Relaxed surfaces of Ca3Al2O6 (I4/mmm)

Miller indices refer to the conventional cell with roughly a = 3.7 Å, c = 18.9 Å. A slab's termination, or an adsorbate's site, needn't be the most stable one. Unless it was free, the lattice is the bulk crystal's, which may come from another functional.

A (001) slab (4 Al, 6 Ca and 12 O atoms), relaxed in r2SCAN:
22
Lattice="3.6545 0 0 0 3.6545 0 0 0 31.9051" pbc="T T F"
O 0 0 7.506
Ca 1.827 1.827 7.795
Al 0 0 9.278
O 1.827 0 9.657
O 0 1.827 9.657
Ca 1.827 1.827 11.232
O 1.827 0 12.802
O 0 1.827 12.802
Al 0 0 13.166
Ca 1.827 1.827 14.686
O 0 0 14.949
O 1.827 1.827 16.956
Ca 0 0 17.219
Al 1.827 1.827 18.739
O 1.827 0 19.103
O 0 1.827 19.103
Ca 0 0 20.673
O 1.827 0 22.248
O 0 1.827 22.248
Al 1.827 1.827 22.627
Ca 0 0 24.11
O 1.827 1.827 24.399

A (101) slab (6 Al, 9 Ca and 18 O atoms), relaxed in r2SCAN:
33
Lattice="3.6545 0 0 -1.8273 9.6213 0 0 0 25.187" pbc="T T F"
O 0 1.933 7.342
Al 1.827 2.325 7.724
O 1.827 3.983 8.279
Ca 1.827 6.201 8.584
O 0 7.856 8.626
Ca 1.827 9.558 8.859
O 1.827 1.378 9.258
Ca 0 3.446 9.73
O 0 5.629 10.242
Al 0 7.404 10.453
O 1.827 7.778 10.497
O 0 1.188 11.053
Al 1.827 1.504 11.136
O 1.827 3.265 11.506
Ca 1.827 5.532 12.002
O 0 7.429 12.323
Ca 1.827 8.927 12.593
O 1.827 0.804 12.864
Ca 0 2.701 13.185
O 0 4.968 13.681
Al 0 6.729 14.051
O 1.827 7.045 14.134
O 0 0.456 14.69
Al 1.827 0.829 14.734
O 1.827 2.604 14.945
Ca 1.827 4.787 15.457
O 0 6.855 15.929
Ca 1.827 8.297 16.328
O 1.827 0.377 16.561
Ca 0 2.032 16.603
O 0 4.25 16.908
Al 0 5.908 17.463
O 1.827 6.3 17.845

A (100) slab (12 Al, 18 Ca and 36 O atoms), relaxed in r2SCAN:
66
Lattice="3.6545 0 0 0 18.8923 0 0 0 24.1563" pbc="T T F"
O 1.827 7.632 7.216
O 1.827 11.26 7.216
Al 0 7.226 7.518
Al 0 11.667 7.518
Ca 0 0 7.589
O 1.827 1.626 7.586
O 1.827 17.266 7.586
Ca 0 3.313 7.815
O 0 5.503 7.815
O 0 13.389 7.815
Ca 0 15.579 7.815
Ca 1.827 9.446 8.989
O 0 7.903 9.189
O 0 10.99 9.189
Ca 1.827 5.858 9.324
Ca 1.827 13.035 9.324
O 0 1.474 9.442
O 0 17.418 9.442
Al 1.827 1.834 9.47
O 1.827 3.613 9.505
O 1.827 15.279 9.505
Al 1.827 17.058 9.47
Al 0 7.525 11.024
O 1.827 7.862 11.007
O 1.827 11.03 11.007
Al 0 11.367 11.024
O 0 5.731 11.137
O 0 13.161 11.137
O 1.827 1.516 11.3
Ca 0 3.43 11.29
Ca 0 15.463 11.29
O 1.827 17.376 11.3
Ca 0 0 11.357
Ca 1.827 9.446 12.799
Ca 1.827 6.016 12.867
O 0 7.93 12.856
O 0 10.962 12.856
Ca 1.827 12.876 12.867
O 1.827 3.715 13.019
O 1.827 15.177 13.019
O 0 1.584 13.149
Al 1.827 1.921 13.132
Al 1.827 16.972 13.132
O 0 17.308 13.149
O 0 5.833 14.651
Al 0 7.612 14.687
O 1.827 7.972 14.714
O 1.827 10.92 14.714
Al 0 11.28 14.687
O 0 13.059 14.651
Ca 0 3.589 14.832
Ca 0 15.304 14.832
O 1.827 1.544 14.967
O 1.827 17.349 14.967
Ca 0 0 15.167
O 1.827 3.943 16.341
Ca 1.827 6.133 16.342
Ca 1.827 12.759 16.342
O 1.827 14.949 16.341
Al 1.827 2.221 16.639
O 0 7.82 16.57
Ca 1.827 9.446 16.568
O 0 11.072 16.57
Al 1.827 16.672 16.639
O 0 1.814 16.94
O 0 17.079 16.94

A (102) slab (12 Al, 18 Ca and 36 O atoms), relaxed in r2SCAN with the first 28 atoms held:
66
Lattice="3.6545 0 0 0 20.2569 0 0 0 26.7442" pbc="T T F"
Ca 1.827 6.832 11.28
O 0 2.704 11.643
Ca 0 13.078 11.738
O 0 8.298 11.848
O 0 18.426 11.848
Al 1.827 18.766 11.979
Al 0 4.367 12.286
O 1.827 4.707 12.417
O 1.827 14.835 12.417
Ca 1.827 10.055 12.527
O 1.827 0.172 12.623
Ca 0 16.301 12.985
O 1.827 12.173 13.347
Ca 1.827 2.29 13.442
O 1.827 7.639 13.552
O 1.827 17.767 13.552
Al 0 7.978 13.683
Al 1.827 13.836 13.99
O 0 4.047 14.122
O 0 14.176 14.122
Ca 0 19.524 14.231
O 0 9.641 14.327
Ca 1.827 5.513 14.689
O 0 1.385 15.051
Ca 0 11.76 15.146
O 0 6.979 15.256
O 0 17.108 15.256
Al 1.827 17.447 15.387
O 0 12.268 8.008
O 0 19.825 8.279
Ca 0 14.347 8.521
Al 1.827 20.146 8.706
Ca 1.827 11.573 8.915
O 1.827 16.035 8.915
Ca 0 17.582 9.442
O 1.827 1.447 9.507
O 1.827 8.99 9.897
O 1.827 13.504 10.09
O 1.827 19.014 10.107
Ca 1.827 3.523 10.22
Al 0 9.269 10.362
Al 1.827 15.209 10.591
O 0 5.338 10.688
O 0 15.583 10.732
Ca 0 0.584 10.857
O 0 10.861 11.018
Al 0 3.049 15.76
Ca 1.827 8.988 15.767
O 1.827 3.386 15.864
O 1.827 13.666 15.864
O 1.827 19.119 15.942
O 1.827 11.027 16.461
Ca 0 15.046 16.482
Ca 1.827 0.864 16.836
Al 0 6.776 17.064
O 1.827 16.588 17.061
O 1.827 7.361 17.297
Al 1.827 12.566 17.283
O 0 5.157 17.547
Ca 0 18.173 17.48
O 0 2.497 17.559
O 0 12.878 17.706
Ca 1.827 3.952 18.12
O 0 20.179 18.272
Al 0 1.476 19.027
O 1.827 1.876 19.45
